Relaxed surfaces of CsHf2N3 (P63/mmc)

Miller indices refer to the conventional cell with roughly a = 3.3 Å, c = 19.3 Å. A slab's termination, or an adsorbate's site, needn't be the most stable one. Unless it was free, the lattice is the bulk crystal's, which may come from another functional.

A (0001) slab (4 Cs, 8 Hf and 12 N atoms), relaxed in r2SCAN with the first 14 atoms held:
24
Lattice="3.3053 0 0 0 5.725 0 0 0 35.7314" pbc="T T F"
N 0 0 13.028
N 1.653 2.863 13.028
Hf 0 1.908 14.441
Hf 1.653 4.771 14.441
N 1.653 0.954 15.38
N 0 3.817 15.38
Cs 0 0 17.866
Cs 1.653 2.863 17.866
N 1.653 0.954 20.352
N 0 3.817 20.352
Hf 0 1.908 21.291
Hf 1.653 4.771 21.291
N 0 0 22.704
N 1.653 2.863 22.704
Cs 0 0.125 8.48
N 0 1.883 10.708
N 1.653 4.798 10.659
Hf 0 3.8 11.565
Hf 1.653 0.97 11.661
Hf 0 3.832 24.071
Hf 1.653 0.938 24.166
N 1.653 4.745 25.024
N 0 1.935 25.073
Cs 1.653 2.987 27.252

A (10-12) slab (8 Cs, 16 Hf and 24 N atoms), relaxed in r2SCAN with the first 18 atoms held:
48
Lattice="3.3053 0 0 0 20.1805 0 0 0 29.6091" pbc="T T F"
Hf 0 8.467 12.918
N 1.653 19.458 13.184
N 1.653 6.842 13.432
N 0 16.932 13.432
N 1.653 14.406 13.68
Hf 0 5.216 13.946
N 1.653 4.045 14.595
Hf 1.653 18.016 14.748
Cs 0 1.391 14.805
Cs 1.653 11.481 14.805
Hf 0 15.036 14.861
N 0 8.827 15.014
Hf 1.653 7.655 15.663
N 0 18.646 15.929
N 0 6.03 16.177
N 1.653 16.12 16.177
N 0 13.594 16.425
Hf 1.653 4.404 16.691
Cs 1.653 13.09 8.23
N 1.653 15.932 8.408
Hf 0 16.472 9.388
N 0 10.276 9.612
Hf 1.653 9.287 10.219
N 0 7.494 10.851
N 1.653 17.679 10.901
N 0 15.083 10.961
Hf 1.653 6.183 11.433
Cs 1.653 2.409 11.554
Cs 0 12.317 11.743
N 0 4.836 11.884
Hf 1.653 15.716 12.039
Hf 0 18.503 12.108
N 1.653 9.594 12.29
N 0 3.278 17.319
Hf 1.653 14.549 17.501
Hf 0 17.337 17.57
N 1.653 8.035 17.725
Cs 1.653 0.555 17.866
Cs 0 10.463 18.056
Hf 0 6.689 18.176
N 1.653 17.97 18.649
N 0 15.373 18.708
N 1.653 5.378 18.758
Hf 0 3.585 19.39
N 1.653 2.596 19.997
Hf 1.653 16.58 20.221
N 0 17.12 21.201
Cs 0 19.963 21.379

A (10-12) slab (12 Cs, 24 Hf and 36 N atoms), relaxed in r2SCAN with the first 18 atoms held:
72
Lattice="3.3053 0 0 0 20.1805 0 0 0 35.0989" pbc="T T F"
Hf 1.653 7.655 15.663
N 0 18.646 15.929
N 0 6.03 16.177
N 1.653 16.12 16.177
N 0 13.594 16.425
Hf 1.653 4.404 16.691
N 0 3.233 17.34
Cs 1.653 0.579 17.549
Cs 0 10.669 17.549
Hf 0 17.204 17.493
Hf 1.653 14.224 17.606
N 1.653 8.015 17.759
Hf 0 6.843 18.408
N 1.653 17.834 18.674
N 1.653 5.218 18.922
N 0 15.308 18.922
N 1.653 12.782 19.17
Hf 0 3.592 19.436
Cs 1.653 12.894 8.043
N 1.653 15.727 8.45
Hf 0 16.312 9.414
N 0 10.217 9.546
Hf 1.653 9.239 10.203
N 0 7.516 10.888
N 1.653 17.576 10.904
N 0 15.02 11.041
Cs 1.653 2.498 11.283
Hf 1.653 6.189 11.496
Cs 0 12.284 11.595
N 0 4.809 11.882
Hf 1.653 15.657 12.097
Hf 0 18.412 12.103
N 1.653 9.65 12.27
Hf 0 8.554 12.933
N 1.653 19.378 13.16
N 1.653 6.808 13.449
N 0 16.885 13.479
N 1.653 14.355 13.75
Hf 0 5.123 13.997
Cs 0 1.343 14.481
N 1.653 4.013 14.607
Cs 1.653 11.597 14.655
Hf 1.653 18.011 14.795
Hf 0 15.014 14.875
N 0 8.805 15.017
N 1.653 2.443 20.082
Hf 1.653 16.414 20.224
Hf 0 13.417 20.304
Cs 0 19.831 20.444
N 0 7.235 20.492
Cs 1.653 9.905 20.618
Hf 1.653 6.125 21.102
N 0 17.073 21.349
N 0 4.44 21.65
N 1.653 14.543 21.62
N 0 12.05 21.939
Hf 1.653 2.694 22.166
N 0 1.597 22.829
Hf 1.653 13.016 22.996
Hf 0 15.771 23.002
N 1.653 6.439 23.217
Cs 1.653 19.144 23.504
Hf 0 5.059 23.603
Cs 0 8.75 23.816
N 1.653 16.408 24.058
N 1.653 3.732 24.211
N 0 13.852 24.195
Hf 0 2.009 24.896
N 1.653 1.031 25.553
Hf 1.653 15.116 25.685
N 0 15.701 26.649
Cs 0 18.534 27.056
